Relaxed structures: P-6m2 WN(10-12) on Amm2 BaTiO3(100)

2 cells of WN(10-12) on 2 of BaTiO3(100), with [1-210] along [010]; the film is strained by −0.4% and −0.5% in the plane and +0.6% along its normal. The learned potential PET-MAD placed the film on the substrate, for up to three pairs of terminations. DFT then relaxed up to 6 Å on each side of the interface, with the rest of the substrate held and the rest of the film rigid, and the same atoms of each slab alone.

The strained slab of P-6m2 WN(10-12) alone (20 N and 20 W atoms), relaxed in r2SCAN+rVV10:
40
Lattice="-4.0028 4.0134 0 -4.024 -4.0134 0 0 0 25.6" pbc="T T F"
W -4.093 -2.072 6.974
W -6.094 -0.066 6.974
N -0.165 -0.151 7.641
N -2.167 1.856 7.641
W -1.604 -1.585 8.02
W -3.606 0.422 8.02
N -3.565 -1.54 8.853
N -5.567 0.467 8.853
W -1.11 0.908 9.258
W -3.111 2.915 9.259
N -1.101 -1.084 10.142
N -3.102 0.923 10.142
W -2.603 -2.582 10.521
W -4.604 -0.576 10.521
N -4.612 -2.585 11.308
N -6.614 -0.578 11.308
W -2.115 -0.094 11.799
W -4.116 1.913 11.799
N -2.129 -2.109 12.611
N -4.13 -0.102 12.611
W -3.64 -3.617 13.03
W -5.641 -1.611 13.03
N -1.632 0.387 13.853
N -3.633 2.394 13.853
W -3.161 -1.137 14.273
W -5.163 0.869 14.273
N -3.164 -3.142 15.144
N -5.166 -1.135 15.144
W -0.627 -0.611 15.481
W -2.628 1.396 15.481
N -2.641 -0.62 16.258
N -4.642 1.387 16.258
W -4.191 -2.161 16.829
W -6.192 -0.154 16.829
N -0.154 -0.135 17.457
N -2.155 1.871 17.457
W -1.631 -1.605 17.886
W -3.632 0.402 17.886
N -3.437 -1.403 18.62
N -5.438 0.604 18.62

The interface (10 Ba, 20 N, 30 O, 10 Ti and 20 W atoms), relaxed in r2SCAN+rVV10:
90
Lattice="-4.0028 4.0134 0 -4.024 -4.0134 0 0 0 46.08" pbc="T T F"
O -3.867 -1.916 7.091
O -5.926 0.146 7.092
O -1.912 0.146 7.092
O -3.857 2.097 7.091
Ti -6.071 1.95 7.212
Ti -2.057 1.95 7.212
Ba -8.018 0.006 9.009
Ba -4.005 0.006 9.009
O -5.963 -1.945 9.09
O -5.952 2.068 9.09
Ti -2.073 -2.066 11.093
O -3.916 -1.949 11.077
O -5.96 0.1 11.077
O -1.947 0.1 11.077
Ti -2.062 1.947 11.093
O -3.906 2.064 11.077
Ba -4.019 -4.008 13.058
O -5.97 -1.952 13.058
O -1.957 -1.952 13.058
Ba -4.008 0.005 13.058
O -3.937 -1.958 15.044
Ti -2.053 -2.048 15.044
O -5.971 0.081 15.044
O -1.958 0.081 15.044
Ti -2.043 1.965 15.044
O -3.927 2.055 15.044
Ba -4.019 -4.008 17.03
O -5.97 -1.952 17.03
O -1.957 -1.952 17.03
Ba -4.008 0.005 17.03
O -3.937 -1.958 19.015
Ti -2.053 -2.048 19.015
O -5.971 0.081 19.015
O -1.958 0.081 19.015
Ti -2.043 1.965 19.015
O -3.927 2.055 19.015
Ba -4.017 -4.006 21.005
O -5.984 -1.965 21.034
O -1.984 -1.978 21.046
Ba -3.984 0.03 20.988
Ti -5.959 -1.94 22.891
O -4.011 -1.974 23.037
Ti -2.024 -2.019 22.986
O -5.988 0.009 23.037
O -1.955 0.067 23.069
O -3.942 2.059 23.069
Ba -3.871 0.143 24.873
O -2.098 -2.091 25.011
Ba -0.16 -0.158 25.019
O -5.823 -1.803 25.442
W -2.535 -2.526 26.853
W -5.362 -1.349 27.227
N -1.331 0.755 28.188
N -3.255 2.683 28.188
W -2.765 -0.698 28.461
W -4.71 1.254 28.463
N -2.736 -2.726 29.265
N -4.725 -0.708 29.26
W -0.191 -0.189 29.628
W -2.215 1.796 29.753
N -2.189 -0.18 30.594
N -4.191 1.828 30.594
W -3.676 -1.688 30.93
W -5.704 0.345 30.93
N -3.682 -3.67 31.753
N -5.664 -1.643 31.755
W -1.171 -1.166 32.204
W -3.197 0.818 32.238
N -3.193 -1.18 33.039
N -5.194 0.827 33.039
W -4.704 -2.688 33.457
W -6.706 -0.682 33.457
N -0.695 -0.691 34.281
N -2.696 1.316 34.281
W -2.224 -2.215 34.7
W -4.226 -0.209 34.7
N -4.229 -2.213 35.571
N -6.23 -0.206 35.571
W -1.691 0.318 35.909
W -3.693 2.324 35.909
N -1.704 -1.698 36.686
N -3.705 0.309 36.686
W -3.254 -3.239 37.257
W -5.255 -1.232 37.257
N -1.218 0.794 37.885
N -3.22 2.8 37.885
W -2.695 -0.676 38.314
W -4.696 1.33 38.314
N -2.5 -2.481 39.048
N -4.501 -0.474 39.048
